Relaxed structures: Fm-3m LaS(100) on I4/mmm NbPd3(001)

8 cells of LaS(100) on 9 of NbPd3(001), with [010] along [100]; the film is strained by −0.4% and −0.4% in the plane and +0.3% along its normal. The learned potential PET-MAD placed the film on the substrate, for up to three pairs of terminations. DFT then relaxed up to 6 Å on each side of the interface, with the rest of the substrate held and the rest of the film rigid, and the same atoms of each slab alone.

The strained slab of Fm-3m LaS(100) alone (32 La and 32 S atoms), relaxed in r2SCAN+rVV10:
64
Lattice="11.689 0 0 0 11.689 0 0 0 22.4" pbc="T T F"
S 0.006 0.965 6.699
S 5.851 0.965 6.699
S 2.928 3.887 6.699
S 8.773 3.887 6.699
S 0.006 6.81 6.699
S 5.851 6.81 6.699
S 2.928 9.732 6.699
S 8.773 9.732 6.699
La 2.928 0.965 6.95
La 8.773 0.965 6.95
La 0.006 3.887 6.95
La 5.85 3.888 6.95
La 2.929 6.809 6.95
La 8.773 6.809 6.95
La 5.85 9.732 6.95
La 0.006 9.732 6.95
La 0.006 0.964 9.732
La 5.851 0.964 9.733
La 2.929 3.886 9.733
La 8.773 3.886 9.733
La 0.007 6.809 9.733
La 5.851 6.809 9.733
La 2.929 9.731 9.733
La 8.774 9.731 9.733
S 2.93 0.964 9.754
S 8.774 0.964 9.754
S 0.007 3.886 9.754
S 5.852 3.886 9.754
S 2.929 6.809 9.754
S 8.774 6.809 9.754
S 0.007 9.731 9.754
S 5.852 9.731 9.754
S 0.006 0.962 12.654
La 2.931 0.963 12.664
S 5.851 0.962 12.654
La 8.776 0.963 12.664
La 0.009 3.885 12.664
S 2.929 3.885 12.654
La 5.854 3.885 12.664
S 8.773 3.885 12.654
S 0.006 6.807 12.654
La 2.931 6.807 12.664
S 5.851 6.807 12.654
La 8.776 6.807 12.664
La 0.009 9.729 12.664
S 2.929 9.729 12.654
La 5.854 9.729 12.664
S 8.773 9.729 12.654
La 0.006 0.963 15.463
La 5.85 0.963 15.463
La 2.928 3.885 15.463
La 8.772 3.885 15.463
La 0.006 6.807 15.463
La 5.85 6.807 15.463
La 2.928 9.73 15.463
La 8.772 9.73 15.463
S 2.928 0.963 15.715
S 8.773 0.963 15.715
S 0.006 3.885 15.715
S 5.851 3.885 15.715
S 2.928 6.807 15.715
S 8.773 6.807 15.715
S 0.006 9.73 15.715
S 5.851 9.73 15.715

The interface (32 La, 27 Nb, 81 Pd and 32 S atoms), relaxed in r2SCAN+rVV10:
172
Lattice="11.689 0 0 0 11.689 0 0 0 34.56" pbc="T T F"
Pd 1.95 0.003 6.529
Pd 5.846 0.003 6.529
Pd 9.743 0.003 6.529
Pd 0.002 1.951 6.53
Pd 3.898 1.951 6.53
Pd 7.794 1.951 6.53
Pd 1.95 3.899 6.529
Pd 5.846 3.899 6.529
Pd 9.743 3.899 6.529
Pd 0.002 5.847 6.53
Pd 3.898 5.847 6.53
Pd 7.794 5.847 6.53
Pd 1.95 7.795 6.529
Pd 5.846 7.795 6.529
Pd 9.743 7.795 6.529
Pd 0.002 9.743 6.53
Pd 3.898 9.743 6.53
Pd 7.794 9.743 6.53
Nb 0.003 0.004 8.378
Nb 3.899 0.004 8.378
Nb 7.796 0.004 8.378
Pd 1.947 1.95 8.398
Pd 5.843 1.95 8.398
Pd 9.739 1.95 8.398
Nb 0.003 3.9 8.378
Nb 3.899 3.9 8.378
Nb 7.796 3.9 8.378
Pd 1.947 5.847 8.398
Pd 5.843 5.847 8.398
Pd 9.739 5.847 8.398
Nb 0.003 7.796 8.378
Nb 3.899 7.796 8.378
Nb 7.796 7.796 8.378
Pd 1.947 9.743 8.398
Pd 5.843 9.743 8.398
Pd 9.739 9.743 8.398
Pd 1.95 0 10.405
Pd 5.846 0 10.405
Pd 9.742 0 10.405
Pd 0.002 1.949 10.405
Pd 3.898 1.949 10.405
Pd 7.795 1.949 10.405
Pd 1.95 3.897 10.405
Pd 5.846 3.897 10.405
Pd 9.742 3.897 10.405
Pd 0.002 5.845 10.405
Pd 3.898 5.845 10.405
Pd 7.795 5.845 10.405
Pd 1.95 7.793 10.405
Pd 5.846 7.793 10.405
Pd 9.742 7.793 10.405
Pd 0.002 9.741 10.405
Pd 3.898 9.741 10.405
Pd 7.795 9.741 10.405
Nb 5.847 1.948 12.341
Pd 3.899 0 12.378
Nb 9.759 1.91 12.366
Nb 1.934 1.986 12.365
Pd 0.031 3.903 12.405
Pd 3.855 3.94 12.41
Pd 7.795 3.896 12.378
Nb 1.959 5.837 12.422
Nb 5.808 5.86 12.367
Nb 9.762 5.864 12.352
Pd 0.003 7.793 12.442
Pd 3.892 7.764 12.405
Pd 7.801 7.82 12.404
Nb 1.931 9.721 12.353
Nb 5.885 9.725 12.366
Nb 9.735 9.749 12.421
Pd 7.839 11.646 12.41
Pd 11.662 11.683 12.405
Pd 1.93 0.021 14.295
Pd 7.814 1.905 14.306
Pd 3.882 1.991 14.304
Pd 5.804 3.914 14.305
Pd 9.763 3.873 14.296
Pd 7.773 5.863 14.295
Pd 3.921 9.72 14.296
Pd 5.892 11.671 14.304
Pd 0.002 1.947 14.423
Pd 0.033 5.819 14.445
Pd 1.975 7.763 14.447
Pd 5.847 7.792 14.423
Pd 9.719 7.821 14.443
Pd 11.662 9.766 14.445
Pd 1.937 3.934 14.506
Pd 3.858 5.857 14.507
Pd 7.836 9.727 14.503
Pd 9.757 11.65 14.508
Nb 7.815 3.917 16.081
Nb 3.882 11.67 16.076
Nb 0 7.794 16.211
Pd 5.851 1.948 16.253
Pd 9.744 5.843 16.3
Pd 1.952 9.738 16.308
Pd 9.649 1.88 16.426
Pd 2.045 2.016 16.421
Pd 5.772 5.751 16.425
Pd 5.923 9.832 16.421
Nb 0.296 0.111 16.462
Nb 7.673 0.123 16.5
Nb 4.024 3.766 16.5
Nb 11.407 3.783 16.454
Nb 7.681 7.497 16.457
Nb 4.018 8.089 16.464
Pd 1.941 5.808 16.781
Pd 9.73 9.756 16.779
La 4.322 0.413 18.81
La 7.364 3.454 18.818
La 10.305 6.393 19.031
La 1.389 9.165 19.033
S 1.27 0.375 19.12
S 7.246 0.535 19.073
La 10.112 0.542 19.076
La 1.577 3.325 19.077
S 4.442 3.336 19.073
S 10.418 3.496 19.118
La 4.452 6.202 19.075
S 1.52 6.261 19.138
S 7.407 6.509 19.119
S 4.288 9.05 19.118
S 10.175 9.295 19.135
La 7.24 9.358 19.074
S 4.354 0.44 21.875
S 7.34 3.427 21.879
La 1.429 0.453 22.05
La 7.283 0.497 22.038
S 10.207 0.497 22.014
S 1.487 3.369 22.014
La 4.41 3.37 22.038
La 10.264 3.414 22.05
S 4.411 6.293 22.013
S 10.249 6.336 21.996
La 7.327 6.351 22.049
S 1.444 9.219 21.996
La 4.367 9.204 22.049
S 7.283 9.262 22.013
La 1.488 6.291 22.062
La 10.205 9.264 22.06
S 1.461 0.472 24.937
La 4.386 0.472 24.946
S 7.306 0.472 24.937
La 10.231 0.472 24.946
La 1.464 3.395 24.946
S 4.383 3.394 24.937
La 7.308 3.395 24.946
S 10.228 3.394 24.937
S 1.461 6.317 24.937
La 4.386 6.317 24.946
S 7.306 6.317 24.937
La 10.231 6.317 24.946
La 1.464 9.239 24.946
S 4.383 9.239 24.937
La 7.308 9.239 24.946
S 10.228 9.239 24.937
La 1.46 0.473 27.746
La 7.305 0.473 27.746
La 4.383 3.395 27.746
La 10.227 3.395 27.746
La 1.46 6.317 27.746
La 7.305 6.317 27.746
La 4.383 9.239 27.746
La 10.227 9.239 27.746
S 4.383 0.473 27.997
S 10.228 0.473 27.997
S 1.461 3.395 27.997
S 7.305 3.395 27.997
S 4.383 6.317 27.997
S 10.228 6.317 27.997
S 1.461 9.239 27.997
S 7.305 9.239 27.997
